Relaxed surfaces of Ca2Pd4Al3 (Cmce)

Miller indices refer to the conventional cell with roughly a = 5.6 Å, b = 15.6 Å, c = 7.3 Å. A slab's termination, or an adsorbate's site, needn't be the most stable one. Unless it was free, the lattice is the bulk crystal's, which may come from another functional.

A (151) slab (30 Al, 20 Ca and 40 Pd atoms), relaxed in r2SCAN+rVV10:
90
Lattice="9.3696 0 0 -0.8537 13.589 0 0 0 26.8807" pbc="T T F"
Al 1.153 1.338 7.684
Pd -0.2 7.03 7.865
Ca 4.618 5.093 7.965
Al 5.717 1.769 8.132
Pd 6.184 9.989 8.108
Ca 3.42 10.619 8.106
Ca 0.889 4.366 8.444
Pd 5.361 12.914 8.375
Al 2.109 7.561 8.477
Ca -0.372 9.947 8.498
Pd 0.916 12.676 8.512
Al 6.83 7.577 8.589
Al 7.825 13.109 8.626
Pd 8.163 2.098 8.731
Pd 3.274 2.31 8.7
Pd 7.401 5.143 8.927
Pd 4.458 8.046 9.147
Al 3.107 13.555 9.297
Pd 5.732 3.268 10.076
Al 6.23 11.321 10.084
Pd 2.793 6.136 10.432
Pd 2.056 9.096 10.588
Al 1.536 11.557 10.619
Ca 1.101 1.289 10.67
Ca -0.095 6.822 10.736
Pd 6.96 8.973 10.824
Al 3.381 3.739 10.883
Al 8.099 3.705 10.89
Ca 6.925 0.648 11.078
Pd 8.436 12.09 11.129
Ca 5.621 6.182 11.207
Pd 3.955 11.984 11.2
Al 4.482 9.408 11.267
Pd 4.034 1.34 11.4
Pd 1.051 4.294 11.697
Al -0.177 9.746 11.795
Al 2.759 7.558 12.517
Pd 1.496 13.034 12.642
Pd 8.719 2.426 12.996
Pd 7.971 5.337 13.13
Al 7.468 7.893 13.099
Ca 5.835 3.102 13.247
Pd 3.511 5.215 13.249
Ca 6.291 11.144 13.168
Al 0 0 13.44
Al 4.685 0 13.44
Pd 5.005 8.374 13.632
Ca 2.681 10.487 13.634
Ca 2.225 2.445 13.713
Al 1.048 5.695 13.782
Pd 0.545 8.251 13.751
Pd -0.203 11.163 13.884
Pd 7.02 0.555 14.239
Al 5.757 6.031 14.364
Al 8.693 3.843 15.086
Pd 7.464 9.295 15.183
Pd 4.482 12.249 15.481
Al 4.034 4.181 15.614
Pd 4.561 1.605 15.681
Ca 2.895 7.407 15.674
Pd 0.08 1.499 15.751
Ca 1.591 12.94 15.802
Al 5.135 9.85 15.998
Al 0.417 9.884 15.99
Pd 1.556 4.616 16.057
Ca 8.611 6.767 16.145
Ca 7.415 12.3 16.211
Al 6.98 2.032 16.261
Pd 6.46 4.493 16.292
Pd 5.723 7.453 16.449
Al 2.286 2.268 16.797
Pd 2.784 10.321 16.804
Al 5.409 0.034 17.584
Pd 4.058 5.543 17.733
Pd 1.115 8.445 17.954
Pd 0.353 11.491 18.15
Pd 5.242 11.279 18.181
Al 0.691 0.48 18.254
Al 1.686 6.012 18.292
Pd 7.6 0.913 18.369
Ca 8.888 3.642 18.382
Al 6.407 6.027 18.404
Ca 7.627 9.223 18.436
Pd 3.155 0.675 18.505
Al 2.799 11.82 18.748
Ca 5.096 2.97 18.775
Pd 2.332 3.6 18.772
Ca 3.898 8.496 18.916
Pd 8.716 6.559 19.015
Al 7.363 12.251 19.197

A (021) slab (24 Al, 16 Ca and 32 Pd atoms), relaxed in r2SCAN+rVV10:
72
Lattice="11.0252 0 0 2.8949 10.9218 0 0 0 25.6758" pbc="T T F"
Al 9.016 3.453 7.706
Ca 6.995 0.918 8.198
Ca 8.52 6.664 8.197
Ca 1.286 2.597 8.369
Ca 2.74 8.024 8.388
Pd 3.117 5.026 8.468
Pd 4.477 10.495 8.474
Al 3.869 0.395 8.981
Al 4.692 3.175 8.976
Al 5.401 5.844 8.965
Al 6.067 8.665 8.974
Pd 7.134 3.961 9.281
Pd 8.463 9.446 9.443
Pd 9.438 1.826 9.495
Pd 10.191 4.659 9.498
Pd 11.645 10 9.55
Pd 10.954 7.372 9.556
Al 10.941 0.008 10.324
Al 12.421 5.48 10.311
Pd 5.274 1.499 10.821
Pd 2.972 3.556 10.84
Pd 3.722 6.359 10.846
Pd 6.728 7.011 10.821
Pd 2.226 0.901 10.867
Pd 4.39 9.027 10.87
Al 7.723 2.355 11.216
Al 8.44 5.066 11.213
Al 9.208 7.791 11.239
Al 9.928 10.503 11.24
Ca 11.068 2.919 11.79
Ca 12.533 8.354 11.818
Ca 6.965 9.84 12.136
Ca 5.515 4.387 12.153
Pd 9.188 0.502 12.271
Pd 10.637 5.93 12.29
Al 3.264 2.063 12.828
Al 4.698 7.515 12.848
Pd 8.351 3.649 13.386
Pd 9.799 9.076 13.405
Ca 2.448 5.191 13.523
Ca 3.893 10.66 13.54
Ca 6.455 1.224 13.858
Ca 7.919 6.659 13.886
Al 9.78 1.787 14.437
Al 11.955 9.997 14.436
Al 10.548 4.513 14.463
Al 11.264 7.224 14.46
Pd 3.573 0.552 14.806
Pd 4.241 3.219 14.83
Pd 4.991 6.022 14.836
Pd 5.737 8.678 14.808
Pd 1.235 2.568 14.855
Pd 2.689 8.08 14.855
Al 6.567 4.098 15.365
Al 8.047 9.571 15.351
Pd 8.034 2.206 16.119
Pd 10.238 10.501 16.126
Pd 10.525 0.132 16.233
Pd 8.797 4.92 16.178
Pd 9.55 7.753 16.181
Pd 11.854 5.618 16.395
Al 1.895 0.913 16.702
Al 2.561 3.734 16.711
Al 3.271 6.403 16.7
Al 4.094 9.183 16.695
Pd 4.846 4.552 17.208
Pd 6.381 10.005 17.202
Ca 5.223 1.554 17.287
Ca 6.676 6.982 17.307
Ca 10.468 2.914 17.479
Ca 11.993 8.661 17.477
Al 9.972 6.126 17.97

A (021) slab (12 Al, 8 Ca and 16 Pd atoms), relaxed in r2SCAN+rVV10 with the first 14 atoms held:
36
Lattice="5.6495 0 0 -2.8247 10.6572 0 0 0 25.0507" pbc="T T F"
Pd 1.412 2.004 10.824
Pd 4.237 2.004 10.824
Pd 2.825 4.69 11.001
Al -1.412 6.864 11.285
Al 1.412 6.864 11.285
Ca 0 9.974 11.768
Ca 0 4.226 12.18
Pd 2.825 8.787 12.213
Al 2.825 2.621 12.838
Ca 0 1.017 13.496
Pd 0 7.113 13.463
Ca 2.825 5.926 13.908
Al -1.412 9.036 14.391
Al 1.412 9.036 14.391
Al 0.001 7.903 7.709
Ca 2.826 6.492 8.115
Ca 2.825 0.648 8.392
Pd 0.001 1.802 8.434
Al 1.388 3.785 9.03
Al 4.262 3.784 9.031
Pd 0 5.936 9.318
Pd -1.438 8.663 9.531
Pd 1.44 8.662 9.531
Al 2.824 10.636 10.261
Pd 2.825 0.536 14.815
Pd 1.446 3.304 14.83
Pd 4.202 3.304 14.831
Al 0 5.322 15.454
Pd -1.459 7.255 16.114
Pd 1.459 7.256 16.114
Pd 2.824 10.073 16.238
Al 1.37 1.542 16.672
Al 4.279 1.541 16.672
Pd -0.001 3.528 17.229
Ca 2.825 4.655 17.305
Ca -0.001 9.338 17.376

A (131) slab (24 Al, 16 Ca and 32 Pd atoms), relaxed in r2SCAN+rVV10:
72
Lattice="9.3696 0 0 -4.2601 10.1689 0 0 0 28.3079" pbc="T T F"
Pd -0.77 3.834 7.94
Pd 3.616 3.977 7.89
Al 6.105 3.737 8.044
Ca 1.793 1.786 8.058
Pd 4.708 1.279 8.217
Al 1.43 4.978 8.5
Ca 7.497 1.013 8.564
Pd 3.255 8.304 8.674
Ca -1.407 6.516 9.122
Al 0.904 9.114 9.197
Al 5.568 9.069 9.163
Pd -1.445 9.756 9.667
Al 4.427 2.924 9.935
Ca 4.371 6.003 9.949
Pd 1.427 6.813 10.131
Al -0.199 3.309 10.199
Pd 6.697 3.951 10.625
Pd 0.379 0.94 10.817
Pd 2.213 3.865 10.771
Pd 5.276 0.822 11.061
Pd -3.131 8.214 11.42
Al 2.786 1.354 11.47
Ca 3.36 8.935 11.536
Al 7.503 1.852 11.824
Pd -0.231 5.251 11.764
Ca -0.335 8.4 12.105
Al 2.129 5.968 12.442
Al 6.809 5.963 12.387
Ca 4.574 3.555 12.86
Pd 4.483 6.715 13.082
Al -3.229 10.105 13.097
Ca 0.958 3.042 13.425
Al 5.747 0.401 13.53
Pd 7.458 3.743 13.51
Pd 3.279 0.972 13.981
Pd 8.188 0.884 14.111
Pd 2.031 8.105 14.197
Pd -2.429 8.017 14.327
Pd 2.761 5.246 14.798
Al 4.472 8.588 14.778
Ca -0.108 5.947 14.883
Pd 5.736 2.274 15.226
Al -0.182 9.053 15.211
Ca 5.645 5.434 15.447
Al 3.41 3.026 15.921
Al 8.09 3.021 15.866
Ca 1.185 0.589 16.203
Pd 1.081 3.738 16.543
Al 2.716 7.137 16.484
Ca 6.859 0.054 16.772
Al -1.937 7.635 16.838
Pd 3.98 0.775 16.888
Pd 4.943 8.167 17.247
Pd -1.363 5.124 17.536
Pd 0.471 8.049 17.491
Pd 3.522 5.038 17.683
Al 1.049 5.68 18.109
Pd -0.577 2.176 18.177
Ca 5.848 2.986 18.359
Al 5.792 6.065 18.373
Pd -1.966 9.401 18.641
Al 5.055 10.044 19.111
Al 0.391 10.089 19.145
Ca 2.256 2.473 19.186
Pd 6.964 0.685 19.634
Ca 2.722 7.976 19.744
Al -0.581 4.011 19.807
Pd 5.511 7.71 20.091
Ca -0.943 7.203 20.25
Al 4.114 5.252 20.264
Pd 6.603 5.012 20.418
Pd 1.62 5.155 20.367

A (011) slab (24 Al, 16 Ca and 32 Pd atoms), relaxed in r2SCAN+rVV10:
72
Lattice="5.6495 0 0 0 16.9318 0 0 0 27.7742" pbc="T T F"
Ca 2.825 1.228 7.407
Pd 1.416 15.433 7.665
Pd 4.233 15.433 7.665
Pd 0 2.175 7.863
Pd 0 11.126 8.04
Al 1.433 13.189 8.625
Al 4.216 13.189 8.625
Ca 2.825 10.307 8.673
Ca 2.825 6.688 8.932
Al 0 8.612 8.883
Al 1.354 3.924 9.005
Al 4.295 3.924 9.005
Al 0 16.893 9.047
Pd 0 5.991 9.828
Ca 2.825 15.832 10.14
Pd 1.447 1.688 10.218
Pd 4.203 1.688 10.218
Pd 0 14.557 10.279
Ca 0 11.334 10.831
Pd 2.825 12.637 10.784
Pd 1.442 8.425 10.906
Pd 4.208 8.425 10.906
Pd 2.825 4.234 11.078
Al 1.401 6.181 12
Al 4.248 6.181 12
Ca 0 3.398 12.166
Al 2.825 10.095 12.18
Al 2.825 1.694 12.313
Al 1.424 14.096 12.349
Al 4.226 14.096 12.349
Ca 0 16.891 12.404
Pd 2.825 16.074 13.32
Pd 1.417 11.805 13.374
Pd 4.232 11.805 13.374
Ca 0 8.924 13.481
Pd 2.825 7.633 13.589
Pd 0 5.782 14.185
Ca 2.825 4.492 14.293
Pd 1.408 1.61 14.401
Pd 4.242 1.61 14.401
Pd 0 14.273 14.454
Ca 2.825 13.457 15.37
Al 1.401 16.251 15.425
Al 4.249 16.251 15.425
Al 0 11.722 15.461
Al 0 3.321 15.594
Ca 2.825 10.018 15.608
Al 1.424 7.235 15.774
Al 4.226 7.235 15.774
Pd 0 9.182 16.697
Ca 2.825 2.082 16.943
Pd 1.383 4.991 16.868
Pd 4.266 4.991 16.868
Pd 0 0.778 16.99
Pd 2.825 15.791 17.495
Pd 1.378 11.728 17.557
Pd 4.271 11.728 17.557
Ca 0 14.515 17.635
Pd 2.825 7.425 17.946
Al 2.825 13.455 18.727
Ca 0 6.728 18.843
Al 1.471 9.492 18.769
Al 4.179 9.492 18.769
Al 2.825 4.804 18.891
Al 1.391 0.227 19.149
Al 4.258 0.227 19.149
Ca 0 3.109 19.101
Pd 2.825 2.29 19.734
Pd 2.825 11.24 19.912
Pd 1.408 14.914 20.109
Pd 4.241 14.914 20.109
Ca 0 12.188 20.367

A (113) slab (30 Al, 20 Ca and 40 Pd atoms), relaxed in r2SCAN+rVV10:
90
Lattice="8.1045 0 0 2.1973 17.5564 0 0 0 26.0038" pbc="T T F"
Pd 4.418 15.024 7.695
Ca 6.791 0.853 7.76
Ca 6.566 10.663 8.057
Al 6.621 15.918 8.06
Al 2.514 6.993 8.185
Pd 1.816 11.913 8.174
Pd 4.658 3.025 8.393
Pd 4.66 8.14 8.49
Al 7.062 3.876 8.626
Al 4.235 12.806 8.629
Ca 9.618 14.826 8.65
Pd 3.549 17.374 8.713
Pd 1.379 4.865 8.846
Al 3.646 0.776 8.946
Ca 7.593 7.193 9.135
Al 1.466 9.682 9.101
Pd 6.701 13.59 9.055
Pd 3.849 10.511 9.509
Pd 0.457 2.244 9.735
Ca 4.663 5.601 9.983
Al 2.743 3.141 10.077
Al 8.484 12.066 10.153
Pd 7.687 16.792 10.18
Ca 4.587 15.398 10.515
Pd 2.51 7.941 10.575
Pd 2.745 12.886 10.659
Al 8.081 -0.002 10.751
Al 5.179 8.788 10.78
Pd 7.497 4.72 10.913
Ca 5.588 2.177 11.018
Pd 7.737 9.71 10.99
Al 1.765 5.518 11.203
Pd 2.647 0.861 11.322
Al 7.501 14.485 11.304
Ca 5.68 11.966 11.538
Pd 9.846 15.26 11.697
Pd 6.546 7.082 12.009
Ca 2.663 10.42 12.252
Al 8.854 7.882 12.399
Pd 3.466 3.978 12.451
Al 6.562 16.849 12.492
Ca 0.54 2.633 12.689
Pd 8.624 12.641 12.688
Pd 6.696 0.105 12.848
Al 6.135 4.791 13.002
Al 3.182 13.569 13.002
Pd 5.575 9.477 13.156
Ca 3.627 6.95 13.315
Pd 5.844 14.498 13.316
Al 7.907 10.29 13.512
Al 3.416 1.7 13.605
Pd 8.804 5.605 13.553
Ca 3.7 16.719 13.752
Pd 5.725 2.5 13.995
Pd 4.622 11.879 14.307
Ca 8.788 15.173 14.466
Pd 1.519 8.722 14.681
Al 6.967 12.654 14.7
Al 2.401 4.064 14.801
Ca 6.683 7.405 14.986
Pd 6.731 17.429 15.014
Pd 4.774 4.863 15.091
Al 7.092 0.794 15.224
Al 4.19 9.584 15.253
Pd 3.618 14.253 15.345
Pd 1.656 1.642 15.429
Ca 1.776 11.741 15.489
Pd 6.781 10.347 15.824
Al 1.423 6.442 15.927
Al 5.984 15.073 15.851
Ca 7.608 3.981 16.021
Pd 3.709 7.339 16.268
Pd 2.514 16.628 16.495
Ca 4.678 2.39 16.869
Pd 7.767 13.549 16.949
Al 4.897 17.457 16.903
Al 8.624 8.807 17.058
Pd 2.787 4.717 17.158
Pd 2.815 9.765 17.291
Al 5.209 5.707 17.378
Ca 4.85 12.313 17.354
Al 2.129 14.333 17.375
Pd 7.611 1.443 17.513
Pd 7.613 6.558 17.611
Al 1.652 2.59 17.819
Pd 4.547 15.226 17.83
Al 7.848 11.221 17.944
Ca 7.902 16.476 17.947
Ca 5.48 8.729 18.244
Pd 1.946 12.115 18.308

A (010) slab (12 Al, 8 Ca and 16 Pd atoms), relaxed in r2SCAN+rVV10 with the first 18 atoms held:
36
Lattice="5.6495 0 0 0 7.4748 0 0 0 30.2125" pbc="T T F"
Pd 0 0.142 11.878
Pd 2.825 3.596 11.878
Al 1.412 5.606 12.598
Al 4.237 5.606 12.598
Al 1.412 1.869 13.229
Al 4.237 1.869 13.229
Pd 0 3.879 13.948
Pd 2.825 7.333 13.948
Ca 2.825 4.394 15.106
Ca 0 6.818 15.106
Pd 1.412 1.869 15.739
Pd 4.237 1.869 15.739
Al 2.825 0 16.711
Al 0 3.737 16.711
Pd 1.412 5.606 17.684
Pd 4.237 5.606 17.684
Ca 0 0.657 18.316
Ca 2.825 3.081 18.316
Ca 2.825 6.732 7.65
Pd 1.411 1.768 8.294
Pd 4.239 1.768 8.294
Al 2.825 3.635 9.232
Al 0 7.463 9.266
Pd 1.42 5.566 10.082
Pd 4.23 5.566 10.082
Ca 0 3.069 10.593
Ca 2.825 0.654 10.711
Pd 2.825 0.142 19.394
Pd 0 3.621 19.467
Al 1.441 5.654 20.192
Al 4.209 5.654 20.192
Al 1.428 1.778 20.895
Al 4.222 1.778 20.895
Pd 2.825 3.828 21.255
Pd 0 7.262 21.359
Ca 0 4.134 22.512

A (023) slab (30 Al, 20 Ca and 40 Pd atoms), relaxed in r2SCAN+rVV10 with the first 31 atoms held:
90
Lattice="5.6495 0 0 -2.8247 23.9834 0 0 0 26.4002" pbc="T T F"
Al 2.825 1.165 11.061
Ca 0 10.868 11.121
Ca 0 2.895 11.185
Pd 2.825 12.129 11.249
Pd -1.412 18.272 11.35
Pd 1.412 18.272 11.35
Al 1.412 5.656 11.555
Al 4.237 5.656 11.555
Pd 0 22.479 11.788
Al 2.825 9.548 12.245
Pd 2.825 20.6 12.702
Al -1.412 13.439 12.935
Al 1.412 13.439 12.935
Pd 1.412 0.823 13.14
Pd 4.237 0.823 13.14
Pd 2.825 6.967 13.241
Ca 0 16.201 13.305
Ca 0 8.227 13.369
Al 2.825 17.93 13.429
Ca 2.825 3.65 13.488
Pd 0 4.911 13.617
Ca 0 19.66 13.552
Pd 1.412 11.054 13.718
Pd 4.237 11.054 13.718
Al -1.412 22.421 13.922
Al 1.412 22.421 13.922
Pd 2.825 15.261 14.155
Al 0 2.33 14.613
Pd 0 13.382 15.07
Al 1.412 6.221 15.303
Al 4.237 6.221 15.303
Al 2.825 23.827 7.882
Pd 0.001 11.096 8.328
Al 1.354 3.874 8.382
Al 4.294 3.872 8.381
Ca 0.001 22.518 8.374
Ca 2.824 6.612 8.548
Pd -1.428 15.365 8.484
Pd 1.427 15.365 8.485
Ca 2.824 18.24 8.525
Pd 2.826 21.425 8.641
Al -0.001 8.508 8.771
Ca 2.825 10.194 8.794
Pd 1.457 1.484 8.958
Pd 4.192 1.482 8.957
Pd 0 19.268 9.074
Al -1.437 13.038 9.206
Al 1.438 13.039 9.206
Pd -0.001 5.823 9.337
Al -0.001 16.792 9.882
Pd 2.825 3.801 10.423
Al -1.394 20.661 10.569
Al 1.394 20.661 10.568
Pd 1.442 8.034 10.755
Pd 4.207 8.035 10.755
Pd 0.001 14.24 10.953
Ca 2.825 15.52 10.974
Ca 2.824 23.409 10.96
Pd -1.438 17.616 15.504
Pd 1.438 17.615 15.503
Ca 2.825 9.036 15.589
Pd 2.825 23.672 15.641
Ca 2.825 0.955 15.771
Al 0 10.755 15.797
Ca 2.825 20.371 15.901
Pd 0 21.646 15.92
Ca 2.825 12.465 15.991
Pd 1.382 3.839 16.098
Pd 4.268 3.839 16.098
Al -1.374 15.225 16.253
Al 1.374 15.225 16.253
Pd 0 8.079 16.4
Al 0.001 19.072 16.968
Pd 2.825 6.072 17.499
Al -1.435 22.814 17.707
Al 1.435 22.815 17.708
Pd 1.439 10.422 17.788
Pd 4.21 10.424 17.788
Pd 0 16.582 17.786
Ca 0 1.693 18.057
Al 2.825 3.376 18.079
Pd 2.824 14.685 18.128
Ca 0 5.306 18.297
Ca 2.825 17.676 18.336
Al 1.481 8.059 18.432
Al 4.169 8.06 18.433
Ca 0.001 13.157 18.362
Pd -1.419 20.481 18.397
Pd 1.421 20.481 18.398
Pd 2.824 0.785 18.567
